Relaxed structures: Lu3CuO6

In Lu3CuO6, every Cu atom was replaced by Ag or Au. Each began in the structure of Lu3CuO6, and the atoms and the lattice relaxed within its symmetry.

Lu3CuO6 (P-1), relaxed in N12 (VASP):
{"group": "P-1", "cell": {"a": 3.461, "b": 5.309, "c": 6.767, "alpha": 90.31, "beta": 102.15, "gamma": 91.76}, "sites": [["Cu", "1b", 0, 0, 0.5], ["Lu", "1a", 0, 0, 0], ["Lu", "2i", 0.3898, 0.4669, 0.7314], ["O", "2i", 0.125, 0.8087, 0.2957], ["O", "2i", 0.1554, 0.304, 0.3938], ["O", "2i", 0.4755, 0.7423, 0.9739]]}

Lu3CuO6 (P-1), relaxed in r2SCAN+rVV10 (our DFT code):
{"group": "P-1", "cell": {"a": 3.447, "b": 5.303, "c": 6.758, "alpha": 90.29, "beta": 102.3, "gamma": 91.92}, "sites": [["Cu", "1b", 0, 0, 0.5], ["Lu", "1a", 0, 0, 0], ["Lu", "2i", 0.3906, 0.4658, 0.7311], ["O", "2i", 0.1284, 0.8109, 0.2974], ["O", "2i", 0.1554, 0.3015, 0.3932], ["O", "2i", 0.474, 0.7417, 0.9732]]}

Lu3CuO6 (P-1), relaxed in HSE12 (our DFT code):
{"group": "P-1", "cell": {"a": 3.467, "b": 5.311, "c": 6.793, "alpha": 90.29, "beta": 102.06, "gamma": 91.76}, "sites": [["Cu", "1b", 0, 0, 0.5], ["Lu", "1a", 0, 0, 0], ["Lu", "2i", 0.3923, 0.4663, 0.7314], ["O", "2i", 0.1204, 0.8123, 0.2982], ["O", "2i", 0.1537, 0.2984, 0.3951], ["O", "2i", 0.4751, 0.7415, 0.9734]]}

Lu3AgO6 (P-1), relaxed in PBEsol (our DFT code):
{"group": "P-1", "cell": {"a": 3.447, "b": 5.433, "c": 6.915, "alpha": 89.36, "beta": 77.2, "gamma": 88.58}, "sites": [["Ag", "1b", 0, 0, 0.5], ["Lu", "1a", 0, 0, 0], ["Lu", "2i", 0.3854, 0.5327, 0.2635], ["O", "2i", 0.1331, 0.1978, 0.7156], ["O", "2i", 0.1697, 0.6772, 0.6033], ["O", "2i", 0.4741, 0.2566, 0.033]]}

Lu3AgO6 (P-1), relaxed in r2SCAN (our DFT code):
{"group": "P-1", "cell": {"a": 3.455, "b": 5.457, "c": 6.955, "alpha": 89.39, "beta": 77.22, "gamma": 88.67}, "sites": [["Ag", "1b", 0, 0, 0.5], ["Lu", "1a", 0, 0, 0], ["Lu", "2i", 0.3851, 0.5326, 0.2635], ["O", "2i", 0.1313, 0.1971, 0.7163], ["O", "2i", 0.1709, 0.6776, 0.6027], ["O", "2i", 0.474, 0.2567, 0.034]]}

Lu3AgO6 (P-1), relaxed in r2SCAN+rVV10 (our DFT code):
{"group": "P-1", "cell": {"a": 3.442, "b": 5.445, "c": 6.926, "alpha": 89.38, "beta": 77.05, "gamma": 88.61}, "sites": [["Ag", "1b", 0, 0, 0.5], ["Lu", "1a", 0, 0, 0], ["Lu", "2i", 0.3842, 0.5328, 0.2638], ["O", "2i", 0.1344, 0.197, 0.7156], ["O", "2i", 0.172, 0.6778, 0.6029], ["O", "2i", 0.4737, 0.2567, 0.0339]]}

Lu3AgO6 (P-1), relaxed in HSE12 (our DFT code):
{"group": "P-1", "cell": {"a": 3.467, "b": 5.444, "c": 6.949, "alpha": 89.49, "beta": 77.4, "gamma": 88.7}, "sites": [["Ag", "1b", 0, 0, 0.5], ["Lu", "1a", 0, 0, 0], ["Lu", "2i", 0.3875, 0.5322, 0.2639], ["O", "2i", 0.1258, 0.1957, 0.7141], ["O", "2i", 0.1676, 0.6824, 0.6026], ["O", "2i", 0.4749, 0.257, 0.0327]]}

Lu3AuO6 (P-1), relaxed in PBEsol (our DFT code):
{"group": "P-1", "cell": {"a": 3.461, "b": 5.434, "c": 6.921, "alpha": 89.26, "beta": 77.39, "gamma": 88.66}, "sites": [["Au", "1b", 0, 0, 0.5], ["Lu", "1a", 0, 0, 0], ["Lu", "2i", 0.3885, 0.5313, 0.2625], ["O", "2i", 0.1295, 0.1994, 0.7155], ["O", "2i", 0.167, 0.6775, 0.6038], ["O", "2i", 0.4749, 0.2564, 0.0325]]}

Lu3AuO6 (P-1), relaxed in r2SCAN (our DFT code):
{"group": "P-1", "cell": {"a": 3.471, "b": 5.456, "c": 6.958, "alpha": 89.29, "beta": 77.42, "gamma": 88.74}, "sites": [["Au", "1b", 0, 0, 0.5], ["Lu", "1a", 0, 0, 0], ["Lu", "2i", 0.3883, 0.5313, 0.2626], ["O", "2i", 0.1275, 0.1988, 0.7161], ["O", "2i", 0.168, 0.6779, 0.6033], ["O", "2i", 0.4748, 0.2565, 0.0334]]}

Lu3AuO6 (P-1), relaxed in N12 (VASP):
{"group": "P-1", "cell": {"a": 3.468, "b": 5.436, "c": 6.935, "alpha": 89.34, "beta": 77.55, "gamma": 88.83}, "sites": [["Au", "1b", 0, 0, 0.5], ["Lu", "1a", 0, 0, 0], ["Lu", "2i", 0.3899, 0.5304, 0.2624], ["O", "2i", 0.1246, 0.1998, 0.7162], ["O", "2i", 0.1659, 0.6783, 0.6038], ["O", "2i", 0.4762, 0.2561, 0.0321]]}

Lu3AuO6 (P-1), relaxed in r2SCAN+rVV10 (our DFT code):
{"group": "P-1", "cell": {"a": 3.458, "b": 5.445, "c": 6.928, "alpha": 89.28, "beta": 77.23, "gamma": 88.71}, "sites": [["Au", "1b", 0, 0, 0.5], ["Lu", "1a", 0, 0, 0], ["Lu", "2i", 0.3873, 0.5315, 0.2628], ["O", "2i", 0.1307, 0.1989, 0.7155], ["O", "2i", 0.1695, 0.6781, 0.6033], ["O", "2i", 0.4747, 0.2564, 0.0334]]}

Lu3AuO6 (P-1), relaxed in HSE12 (our DFT code):
{"group": "P-1", "cell": {"a": 3.478, "b": 5.448, "c": 6.959, "alpha": 89.36, "beta": 77.6, "gamma": 88.76}, "sites": [["Au", "1b", 0, 0, 0.5], ["Lu", "1a", 0, 0, 0], ["Lu", "2i", 0.3902, 0.5311, 0.263], ["O", "2i", 0.1229, 0.1974, 0.7148], ["O", "2i", 0.1654, 0.6815, 0.6033], ["O", "2i", 0.4755, 0.2568, 0.0325]]}

Lu3AuO6 (P-1), held on the lattice of Lu3CuO6, relaxed in HSE06 (our DFT code):
{"group": "P-1", "cell": {"a": 3.473, "b": 5.319, "c": 6.804, "alpha": 90.3, "beta": 102.04, "gamma": 91.79}, "sites": [["Au", "1b", 0, 0, 0.5], ["Lu", "1a", 0, 0, 0], ["Lu", "2i", 0.3855, 0.4682, 0.7366], ["O", "2i", 0.1363, 0.7993, 0.2847], ["O", "2i", 0.1673, 0.3185, 0.3921], ["O", "2i", 0.4764, 0.7444, 0.9696]]}

Lu3AuO6 (P-1), held on the lattice of Lu3CuO6, relaxed in PBEsol (our DFT code):
{"group": "P-1", "cell": {"a": 3.451, "b": 5.296, "c": 6.749, "alpha": 90.29, "beta": 102.21, "gamma": 91.94}, "sites": [["Au", "1b", 0, 0, 0.5], ["Lu", "1a", 0, 0, 0], ["Lu", "2i", 0.3823, 0.4679, 0.7369], ["O", "2i", 0.1442, 0.7979, 0.2844], ["O", "2i", 0.1691, 0.3212, 0.3909], ["O", "2i", 0.4762, 0.7447, 0.9701]]}

Lu3AuO6 (P-1), held on the lattice of Lu3CuO6, relaxed in r2SCAN (our DFT code):
{"group": "P-1", "cell": {"a": 3.459, "b": 5.314, "c": 6.786, "alpha": 90.28, "beta": 102.16, "gamma": 91.86}, "sites": [["Au", "1b", 0, 0, 0.5], ["Lu", "1a", 0, 0, 0], ["Lu", "2i", 0.3827, 0.4678, 0.7369], ["O", "2i", 0.1418, 0.7986, 0.2838], ["O", "2i", 0.1699, 0.3211, 0.3917], ["O", "2i", 0.476, 0.7446, 0.9691]]}

Lu3AuO6 (P-1), held on the lattice of Lu3CuO6, relaxed in r2SCAN+rVV10 (our DFT code):
{"group": "P-1", "cell": {"a": 3.447, "b": 5.303, "c": 6.758, "alpha": 90.29, "beta": 102.3, "gamma": 91.92}, "sites": [["Au", "1b", 0, 0, 0.5], ["Lu", "1a", 0, 0, 0], ["Lu", "2i", 0.3812, 0.4677, 0.7367], ["O", "2i", 0.1452, 0.7986, 0.2844], ["O", "2i", 0.1711, 0.3208, 0.3913], ["O", "2i", 0.4758, 0.7446, 0.9693]]}

Lu3AuO6 (P-1), held on the lattice of Lu3CuO6, relaxed in HSE12 (our DFT code):
{"group": "P-1", "cell": {"a": 3.467, "b": 5.311, "c": 6.793, "alpha": 90.3, "beta": 102.06, "gamma": 91.76}, "sites": [["Au", "1b", 0, 0, 0.5], ["Lu", "1a", 0, 0, 0], ["Lu", "2i", 0.3855, 0.4682, 0.7364], ["O", "2i", 0.1363, 0.7995, 0.285], ["O", "2i", 0.1675, 0.3179, 0.3922], ["O", "2i", 0.4767, 0.7444, 0.9697]]}
